Relaxed structures from a DFT study of one Na atom on free-standing monolayer 1T-PtSe2 with one Se vacancy in the upper face

They can include metastable forms and reference structures, such as a clean host or a free molecule. Learned potentials proposed many of the starting structures, and made any amorphous part.

A slab (NaPt16Se31, net moment 1 μB), relaxed in r2SCAN+rVV10:
48
Lattice="14.737 0 0 -7.3685 12.7626 0 0 0 17" pbc="T T F"
Se 10.918 2.205 6.733
Se 7.366 8.367 6.741
Se 0.008 2.127 6.758
Se 3.718 2.149 6.812
Se 7.363 2.13 6.842
Se -1.85 5.316 6.798
Se 1.853 5.316 6.808
Se 5.522 5.317 6.844
Se 9.198 5.314 6.834
Se -3.69 8.504 6.798
Se 0.009 8.515 6.799
Se 3.703 8.516 6.81
Se -5.521 11.707 6.758
Se -1.838 11.712 6.806
Se 1.856 11.714 6.808
Se 5.561 11.721 6.77
Pt 1.815 1.047 8.054
Pt 12.941 1.07 8.052
Pt -0.002 4.252 8.105
Pt 11.047 4.253 8.136
Pt -1.839 7.448 8.121
Pt 9.205 7.445 8.138
Pt 1.852 7.451 8.127
Pt -3.686 10.637 8.104
Pt 0.01 10.643 8.126
Pt 3.709 10.652 8.11
Pt 7.398 10.676 8.052
Pt 5.503 1.064 8.158
Pt 9.226 1.07 8.151
Pt 3.67 4.236 8.161
Pt 7.362 4.254 8.165
Pt 5.538 7.461 8.155
Se 11.131 0.018 9.423
Se -1.814 3.147 9.421
Se 1.788 3.135 9.449
Se 0.003 6.383 9.445
Se -5.549 9.622 9.424
Se -1.839 9.576 9.445
Se 1.858 9.583 9.448
Se 5.579 9.638 9.426
Se -3.758 12.745 9.448
Se 5.515 3.186 9.497
Se 9.216 3.195 9.484
Se -3.671 6.39 9.467
Se 3.68 6.386 9.473
Se 7.373 6.388 9.486
Se 0.001 12.759 9.471
Na 7.199 12.681 10.267

A slab (NaPt16Se31, net moment 1 μB), relaxed in r2SCAN+rVV10:
48
Lattice="14.737 0 0 -7.3685 12.7626 0 0 0 17" pbc="T T F"
Na 12.811 1.11 6.227
Se 10.818 2.262 7.935
Se 0.027 2.102 8.084
Se 7.337 2.147 8.099
Se 3.744 2.157 8.084
Se -1.846 5.314 8.076
Se 1.851 5.312 8.095
Se 5.525 5.318 8.111
Se 9.177 5.334 8.099
Se 7.372 8.43 8.076
Se -3.689 8.501 8.094
Se 0.005 8.506 8.088
Se 3.694 8.504 8.096
Se -5.518 11.695 8.072
Se -1.838 11.707 8.095
Se 1.845 11.705 8.077
Se 5.564 11.69 8.085
Pt 1.855 1.033 9.353
Pt 12.927 1.047 9.362
Pt 5.513 1.062 9.441
Pt 9.202 1.068 9.399
Pt -0.005 4.244 9.395
Pt 3.666 4.233 9.442
Pt 7.356 4.261 9.442
Pt 11.043 4.261 9.397
Pt -1.839 7.441 9.413
Pt 1.847 7.443 9.42
Pt 5.535 7.47 9.442
Pt 9.205 7.455 9.439
Pt -3.678 10.632 9.408
Pt 0.006 10.635 9.414
Pt 3.692 10.645 9.396
Pt 7.403 10.641 9.353
Se 7.388 0 10.743
Se 11.105 0.031 10.685
Se 1.804 3.131 10.733
Se 12.894 3.132 10.685
Se 9.211 3.191 10.743
Se -3.674 6.365 10.743
Se 0.001 6.358 10.729
Se -5.547 9.626 10.732
Se -1.833 9.567 10.737
Se 1.864 9.583 10.73
Se 5.562 9.633 10.73
Se -3.743 12.752 10.735
Se 5.516 3.187 10.773
Se 3.684 6.382 10.752
Se 7.367 6.391 10.772

A slab (NaPt16Se31, net moment 1 μB), relaxed in r2SCAN+rVV10:
48
Lattice="14.737 0 0 -7.3685 12.7626 0 0 0 17" pbc="T T F"
Na -7.358 12.757 6.194
Se -0.01 2.115 8.133
Se 7.372 2.136 8.141
Se 3.813 2.201 8.054
Se 10.996 2.159 8.121
Se -1.857 5.324 8.132
Se 1.849 5.324 8.123
Se 5.542 5.308 8.135
Se 9.204 5.31 8.141
Se 7.369 8.356 8.051
Se -3.694 8.506 8.132
Se -0.008 8.513 8.129
Se 3.683 8.499 8.122
Se -5.556 11.717 8.139
Se -1.845 11.709 8.132
Se 1.83 11.709 8.132
Se 5.533 11.714 8.133
Pt 1.826 1.077 9.406
Pt 12.886 1.069 9.41
Pt 0.001 4.264 9.436
Pt -3.693 10.64 9.442
Pt 3.676 10.63 9.436
Pt 7.35 10.644 9.406
Pt 5.51 1.066 9.466
Pt 9.226 1.062 9.476
Pt 11.061 4.242 9.476
Pt 3.688 4.254 9.452
Pt 7.371 4.252 9.477
Pt -1.85 7.45 9.462
Pt 1.838 7.448 9.456
Pt 5.528 7.441 9.451
Pt 9.2 7.456 9.465
Pt -0.008 10.64 9.463
Se 3.624 0.019 10.755
Se 7.363 0.003 10.792
Se -1.808 3.15 10.778
Se 1.826 3.153 10.751
Se 5.518 3.192 10.793
Se 9.217 3.187 10.807
Se -0.003 6.365 10.768
Se 3.678 6.385 10.787
Se 7.363 6.387 10.792
Se 11.048 6.385 10.792
Se -1.87 9.588 10.772
Se 1.855 9.583 10.768
Se 5.553 9.604 10.75
Se 9.163 9.614 10.754
Se 3.737 12.753 10.778

A slab (NaPt16Se31, net moment 1 μB), relaxed in r2SCAN+rVV10:
48
Lattice="14.737 0 0 -7.3685 12.7626 0 0 0 17" pbc="T T F"
Na 7.355 12.757 6.195
Se 10.914 2.204 8.049
Se 0.007 2.115 8.127
Se 7.361 2.136 8.141
Se 3.736 2.16 8.118
Se -1.855 5.324 8.12
Se 1.854 5.324 8.13
Se 5.528 5.31 8.14
Se 9.191 5.309 8.135
Se 7.364 8.358 8.051
Se -3.687 8.498 8.121
Se 0.004 8.513 8.126
Se 3.69 8.505 8.129
Se -5.535 11.713 8.128
Se -1.833 11.71 8.129
Se 1.84 11.709 8.129
Se 5.552 11.716 8.133
Pt 1.846 1.067 9.405
Pt 12.908 1.076 9.4
Pt -0.005 4.264 9.432
Pt -3.68 10.63 9.433
Pt 3.689 10.641 9.437
Pt 7.384 10.644 9.4
Pt 5.507 1.063 9.474
Pt 9.222 1.067 9.464
Pt 3.671 4.241 9.474
Pt 7.361 4.253 9.476
Pt 11.044 4.254 9.45
Pt -1.842 7.447 9.454
Pt 1.845 7.45 9.46
Pt 9.204 7.441 9.451
Pt 5.532 7.457 9.464
Pt 0.004 10.639 9.46
Se 11.11 0.019 10.75
Se 12.907 3.15 10.746
Se 9.181 9.607 10.748
Se 7.369 0.002 10.791
Se 1.803 3.149 10.774
Se 5.515 3.186 10.805
Se 9.214 3.192 10.792
Se -3.681 6.385 10.787
Se -0.002 6.363 10.766
Se 3.684 6.384 10.791
Se 7.369 6.388 10.792
Se -1.859 9.583 10.765
Se 1.867 9.589 10.769
Se 5.569 9.616 10.751
Se -3.742 12.753 10.775

A slab (NaPt16Se31, net moment 1 μB), relaxed in r2SCAN+rVV10:
48
Lattice="14.737 0 0 -7.3685 12.7626 0 0 0 17" pbc="T T F"
Se 3.817 2.18 6.928
Se 7.389 8.368 6.929
Se -5.564 11.721 6.923
Se 1.855 5.269 6.972
Se 5.58 5.287 6.999
Se -3.685 8.493 6.988
Se -0.001 8.509 6.996
Se 3.733 8.521 6.973
Se -1.829 11.707 6.987
Se 7.474 2.114 7.098
Se 0.036 2.183 7.078
Se 9.275 5.232 7.098
Se -1.854 5.294 7.111
Se 5.496 11.642 7.081
Se 1.857 11.721 7.111
Se 11.353 1.954 7.679
Pt 1.886 1.115 8.17
Pt 7.346 10.571 8.17
Pt 5.538 1.058 8.335
Pt 3.711 4.233 8.315
Pt 1.863 7.433 8.278
Pt 5.558 7.432 8.316
Pt 9.221 7.437 8.335
Pt -1.841 7.463 8.349
Pt -3.709 10.649 8.264
Pt -0.015 10.625 8.349
Pt 7.393 4.24 8.399
Pt 0.033 4.286 8.396
Pt 3.673 10.591 8.396
Pt 9.196 1.014 8.547
Pt 11.089 4.292 8.547
Se 3.624 0.006 9.576
Se 1.876 3.147 9.634
Se 3.692 6.377 9.622
Se -1.882 9.595 9.644
Se 5.581 9.564 9.635
Se 9.175 9.62 9.576
Se 5.527 3.179 9.685
Se 0.043 6.447 9.669
Se 7.379 6.386 9.685
Se -3.689 6.478 9.724
Se 1.807 9.502 9.669
Se -0.087 12.718 9.723
Se 9.181 3.208 9.842
Pt 12.157 1.489 9.872
Na 14.59 0.087 10.011
Se -1.701 3.671 10.077
Se 3.338 12.4 10.077
